Relaxed structures from a DFT study of the aqueous equilibrium [Ru(H2PO4)(H2O)5]²⁺ + H2PO4⁻ ⇌ [Ru(H2PO4)2(H2O)4]⁺ + H2O; ligand, in any protonation state: phosphate

They can include metastable forms and fragments. Learned potentials proposed many of the starting structures.

A dissolved species (12 H, 12 O, 2 P and 1 Ru atoms, charge +1, doublet), relaxed in B3LYP-D4 in a continuum of water:
27
pbc="F F F"
Ru 0.289 -0.974 0.008
O 0.104 0.037 -1.697
P 0.563 1.478 -2.033
O -0.685 2.425 -1.951
O 0.829 1.545 -3.596
O 1.737 1.927 -1.22
O -1.427 -0.224 0.73
P -1.806 1.154 1.274
O -1.971 2.261 0.294
O -3.172 1.003 2.06
O -0.668 1.462 2.357
O 0.443 -2.114 1.727
O 1.522 0.448 0.918
O 2.005 -1.848 -0.726
O -0.858 -2.499 -0.886
H -1.191 2.374 -1.073
H 1.678 1.163 -3.879
H -3.198 0.293 2.727
H -0.681 2.362 2.73
H 0.394 -3.081 1.624
H 1.199 -1.925 2.311
H 1.024 0.935 1.607
H 1.747 1.125 0.21
H 2.838 -1.615 -0.279
H 1.995 -2.816 -0.833
H -0.936 -2.381 -1.85
H -1.775 -2.515 -0.556

A dissolved species (12 H, 12 O, 2 P and 1 Ru atoms, charge +1, doublet), relaxed in B3LYP-D4 in a continuum of water:
27
pbc="F F F"
Ru 0.293 -0.903 -0.027
O 0.137 0.078 -1.753
P 0.54 1.542 -2.065
O -0.732 2.452 -1.93
O 0.761 1.649 -3.631
O 1.715 2.01 -1.265
O -1.439 -0.144 0.639
P -1.745 1.197 1.319
O -1.701 2.418 0.475
O -3.187 1.065 1.958
O -0.702 1.403 2.515
O 0.42 -2.012 1.716
O 1.53 0.528 0.869
O 2.022 -1.791 -0.718
O -0.843 -2.439 -0.912
H -1.133 2.457 -0.998
H 1.591 1.255 -3.952
H -3.369 0.233 2.43
H -0.7 0.697 3.188
H 0.362 -2.98 1.629
H 1.172 -1.82 2.302
H 1.086 0.999 1.601
H 1.733 1.218 0.167
H 2.843 -1.568 -0.245
H 2.006 -2.758 -0.828
H -0.894 -2.346 -1.88
H -1.768 -2.439 -0.607

A dissolved species (12 H, 12 O, 2 P and 1 Ru atoms, charge +1, doublet), relaxed in B3LYP-D4 in a continuum of water:
27
pbc="F F F"
Ru -0.497 -0.645 -0.704
O 0.059 -0.539 1.21
P 1.508 -0.761 1.71
O 2.263 0.617 1.654
O 1.445 -0.993 3.279
O 2.196 -1.876 0.99
O -1.211 1.244 -0.601
P -0.421 2.443 -0.069
O 1.068 2.288 -0.028
O -1.056 2.717 1.359
O -0.737 3.706 -0.972
O 1.311 0.042 -1.512
O -2.371 -1.308 -0.046
O -1.181 -0.814 -2.645
O 0.303 -2.547 -0.768
H -2.923 -0.574 0.281
H 1.531 0.919 -1.113
H -0.557 -1.157 -3.309
H 1.103 -2.537 -0.163
H -1.68 3.922 -1.083
H -2.029 -1.272 -2.777
H 1.235 -1.905 3.545
H 2.081 -0.538 -1.379
H -0.67 3.464 1.848
H -0.282 -3.263 -0.465
H 1.829 1.306 1.063
H -2.317 -1.939 0.694

A dissolved species (12 H, 12 O, 2 P and 1 Ru atoms, charge +1, doublet), relaxed in B3LYP-D4 in a continuum of water:
27
pbc="F F F"
Ru 0.342 0.409 -0.837
O 1.965 -2.424 0.341
P 1.721 -1.415 1.419
O 1.22 -0.05 0.891
O 3.02 -1.151 2.296
O 0.735 -1.889 2.542
O -1.404 -0.387 -0.246
P -2.178 -0.315 1.068
O -2.142 1.24 1.455
O -1.726 -1.184 2.187
O -3.688 -0.681 0.761
O 2.129 1.159 -1.531
O 0.804 -1.418 -1.743
O -0.545 1.001 -2.607
O -0.047 2.28 0.05
H 3.838 -1.045 1.78
H -2.429 1.459 2.36
H -0.235 -1.62 2.406
H -4.101 -0.176 0.037
H 2.227 2.128 -1.564
H 2.453 0.806 -2.379
H 1.273 -1.973 -1.043
H 0.004 -1.912 -1.989
H -1.224 1.696 -2.543
H -0.911 0.297 -3.171
H -0.283 2.971 -0.592
H -0.821 2.195 0.653

A dissolved species (12 H, 12 O, 2 P and 1 Ru atoms, charge +1, doublet), relaxed in B3LYP-D4 in a continuum of water:
27
pbc="F F F"
Ru 0.349 0.429 -0.781
O 1.648 -2.638 0.193
P 1.505 -1.689 1.342
O 1.146 -0.246 0.915
O 2.823 -1.621 2.227
O 0.473 -2.139 2.433
O -1.472 -0.253 -0.273
P -2.261 -0.208 1.033
O -3.79 -0.429 0.683
O -2.106 1.308 1.529
O -1.904 -1.185 2.096
O 2.209 1.068 -1.385
O 0.659 -1.356 -1.825
O -0.478 1.224 -2.5
O 0.111 2.254 0.246
H 3.646 -1.558 1.711
H -4.147 0.141 -0.022
H -2.384 1.485 2.445
H -0.467 -1.773 2.307
H 2.392 2.023 -1.343
H 2.527 0.748 -2.248
H 1.055 -2.006 -1.163
H -0.18 -1.749 -2.12
H -0.262 0.778 -3.338
H -0.367 2.18 -2.646
H -0.041 3.016 -0.34
H -0.683 2.195 0.824

A dissolved species (12 H, 12 O, 2 P and 1 Ru atoms, charge +1, doublet), relaxed in B3LYP-D4 in a continuum of water:
27
pbc="F F F"
Ru 0.272 0.401 -0.728
O 1.583 -2.669 0.176
P 1.491 -1.719 1.33
O 1.203 -0.258 0.904
O 2.821 -1.711 2.201
O 0.443 -2.124 2.419
O -1.466 -0.402 -0.15
P -2.302 -0.179 1.122
O -3.763 -0.722 0.85
O -2.512 1.381 1.326
O -1.787 -0.861 2.344
O 2.068 1.142 -1.417
O 0.603 -1.343 -1.818
O -0.687 1.192 -2.382
O -0.041 2.191 0.375
H 3.64 -1.685 1.676
H -4.22 -0.339 0.081
H -1.714 1.909 1.089
H -0.45 -1.628 2.382
H 2.201 2.106 -1.375
H 2.354 0.847 -2.3
H 0.996 -2.008 -1.168
H -0.23 -1.734 -2.131
H -0.509 0.764 -3.239
H -0.62 2.153 -2.523
H 0.596 2.288 1.107
H 0.028 3.007 -0.152

A dissolved species (12 H, 12 O, 2 P and 1 Ru atoms, charge +1, doublet), relaxed in B3LYP-D4 in a continuum of water:
27
pbc="F F F"
Ru 0.238 0.365 -0.732
O 1.309 -2.732 0.319
P 1.429 -1.697 1.394
O 1.236 -0.249 0.878
O 2.833 -1.759 2.138
O 0.473 -1.913 2.614
O -1.471 -0.434 -0.067
P -2.315 -0.13 1.183
O -3.768 -0.708 0.945
O -2.547 1.438 1.271
O -1.795 -0.715 2.452
O 1.997 1.113 -1.507
O 0.476 -1.433 -1.758
O -0.79 1.095 -2.374
O -0.057 2.179 0.329
H 3.597 -1.858 1.544
H -4.223 -0.384 0.148
H -1.748 1.956 1.016
H -0.435 -1.45 2.548
H 2.127 2.077 -1.461
H 2.239 0.832 -2.408
H 1.15 -1.384 -2.458
H 0.821 -2.093 -1.076
H -0.671 2.034 -2.599
H -0.711 0.588 -3.201
H 0.567 2.277 1.072
H 0.039 2.985 -0.211

A dissolved species (12 H, 12 O, 2 P and 1 Ru atoms, charge +1, doublet), relaxed in B3LYP-D4 in a continuum of water:
27
pbc="F F F"
Ru -0.627 0.381 -0.746
O 0.819 1.705 -0.235
P 1.63 1.499 1.058
O 2.831 0.508 0.735
O 2.361 2.845 1.425
O 0.821 1.052 2.238
O 0.53 -1.095 -0.014
P 0.057 -2.149 1.02
O -1.346 -2.604 0.784
O 1.101 -3.343 0.994
O 0.309 -1.563 2.458
O 0.349 0.048 -2.558
O -1.744 1.906 -1.58
O -2.108 -0.993 -1.175
O -1.6 0.774 1.058
H -0.072 0.463 -3.332
H -0.917 0.926 1.759
H -2.709 1.863 -1.454
H -2.014 -1.737 -0.508
H -2.081 -1.387 -2.064
H 0.963 -3.99 0.28
H 2.505 -0.332 0.352
H 0.548 -0.588 2.468
H 1.27 0.368 -2.553
H -1.586 2.12 -2.516
H -2.204 0.083 1.38
H 2.913 3.241 0.727

A dissolved species (12 H, 12 O, 2 P and 1 Ru atoms, charge +1, doublet), relaxed in B3LYP-D4 in a continuum of water:
27
pbc="F F F"
Ru -0.636 0.41 -0.773
O 0.802 1.728 -0.246
P 1.587 1.546 1.067
O 2.815 0.579 0.777
O 2.282 2.908 1.443
O 0.761 1.087 2.23
O 0.514 -1.072 -0.052
P 0.043 -2.124 0.986
O -1.356 -2.586 0.742
O 1.094 -3.311 0.971
O 0.282 -1.532 2.424
O 0.331 0.176 -2.617
O -1.755 1.924 -1.614
O -2.088 -0.983 -1.228
O -1.643 0.791 1.022
H 1.123 0.74 -2.678
H -0.969 0.953 1.728
H -2.69 1.982 -1.35
H -2.007 -1.72 -0.549
H -2.032 -1.387 -2.111
H 0.964 -3.961 0.258
H 2.527 -0.271 0.389
H 0.505 -0.553 2.439
H 0.65 -0.732 -2.77
H -1.719 2.014 -2.583
H -2.229 0.082 1.339
H 2.843 3.31 0.756

A dissolved species (12 H, 12 O, 2 P and 1 Ru atoms, charge +1, doublet), relaxed in B3LYP-D4 in a continuum of water:
27
pbc="F F F"
Ru -0.594 0.262 -0.829
O 0.812 1.67 -0.375
P 1.615 1.528 0.929
O 2.819 0.521 0.673
O 2.343 2.892 1.237
O 0.796 1.14 2.125
O 0.572 -1.133 0.023
P 0.098 -2.142 1.105
O -1.293 -2.633 0.885
O 1.166 -3.314 1.156
O 0.33 -1.463 2.505
O 0.42 -0.131 -2.589
O -1.73 1.669 -1.837
O -2.033 -1.205 -1.248
O -1.581 0.75 0.914
H -0.067 0.07 -3.408
H -0.921 0.942 1.628
H -1.268 2.491 -2.08
H -2.946 -0.878 -1.322
H -2.003 -1.843 -0.48
H 1.05 -4.001 0.476
H 2.488 -0.341 0.346
H 0.553 -0.485 2.453
H 1.275 0.332 -2.655
H -2.565 1.931 -1.41
H -2.235 0.115 1.255
H 2.897 3.255 0.522

A dissolved species (12 H, 12 O, 2 P and 1 Ru atoms, charge +1, doublet), relaxed in B3LYP-D4 in a continuum of water:
27
pbc="F F F"
Ru -0.609 0.4 -0.778
O 0.815 1.771 -0.229
P 1.611 1.538 1.064
O 2.829 0.566 0.744
O 2.326 2.88 1.482
O 0.791 1.054 2.224
O 0.566 -1.041 -0.042
P 0.112 -2.141 0.959
O -1.278 -2.624 0.713
O 1.187 -3.305 0.901
O 0.356 -1.574 2.406
O 0.372 0.209 -2.59
O -1.757 1.892 -1.625
O -2.042 -1.045 -1.293
O -1.591 0.75 0.998
H 1.343 0.257 -2.523
H -0.929 0.899 1.721
H -2.693 1.687 -1.795
H -2.956 -0.714 -1.305
H -1.99 -1.742 -0.577
H 1.046 -3.954 0.189
H 2.514 -0.272 0.347
H 0.567 -0.592 2.432
H 0.168 -0.6 -3.091
H -1.403 2.317 -2.426
H -2.229 0.077 1.294
H 2.876 3.305 0.8

A dissolved species with 12 outer waters (36 H, 24 O, 2 P and 1 Ru atoms, charge +1, doublet), relaxed in B3LYP-D4 in a continuum of water:
63
pbc="F F F"
Ru 0.397 -0.164 -0.539
O 1.246 0.129 1.269
P 2.713 0.479 1.611
O 2.82 2.043 1.834
O 3 -0.087 3.041
O 3.688 0.009 0.565
O -0.471 1.664 -0.507
P 0.164 3.061 -0.299
O 1.669 3.043 -0.317
O -0.425 3.617 1.051
O -0.362 4.026 -1.411
O 2.125 0.606 -1.519
O -1.261 -0.957 0.439
O -0.555 -0.508 -2.333
O 1.159 -2.043 -0.708
H -1.933 -0.275 0.689
H 2.114 1.583 -1.367
H 0.095 -0.591 -3.09
H 2.053 -2.287 -0.329
H -1.348 3.895 -1.682
H -1.165 -1.303 -2.314
H 2.749 -1.082 3.101
H 2.894 0.304 -0.965
H -0.478 2.91 1.792
H 0.52 -2.789 -0.53
H 2.429 2.543 1.046
H -1.009 -1.476 1.244
O -2.323 -2.473 -2.033
H -2.644 -2.923 -2.829
H -3.066 -1.888 -1.737
O 3.486 -2.654 0.383
H 3.791 -1.711 0.413
H 4.145 -3.152 -0.122
O -2.96 1.101 0.513
H -2.178 1.55 0.12
H -3.186 1.592 1.317
O -4.166 -0.563 -1.332
H -5.12 -0.702 -1.236
H -3.893 0.006 -0.577
O 1.431 -0.38 -4.061
H 1.962 -0.022 -3.319
H 1.869 -1.209 -4.31
O 1.618 2.782 4.32
H 1.535 3.741 4.437
H 2.164 2.671 3.516
O -0.481 1.753 2.839
H 0.005 1.061 2.341
H 0.18 2.086 3.491
O -2.782 3.646 -2.139
H -3.378 3.667 -1.374
H -2.816 2.706 -2.474
O 2.347 -2.586 2.956
H 1.386 -2.65 2.741
H 2.799 -2.821 2.117
O -0.363 -2.763 2.234
H -0.49 -3.384 1.482
H -0.941 -3.089 2.941
O -0.702 -3.893 -0.288
H -0.543 -4.785 -0.632
H -1.389 -3.489 -0.873
O -2.786 1.131 -3.104
H -3.418 0.576 -2.597
H -1.922 0.72 -2.899
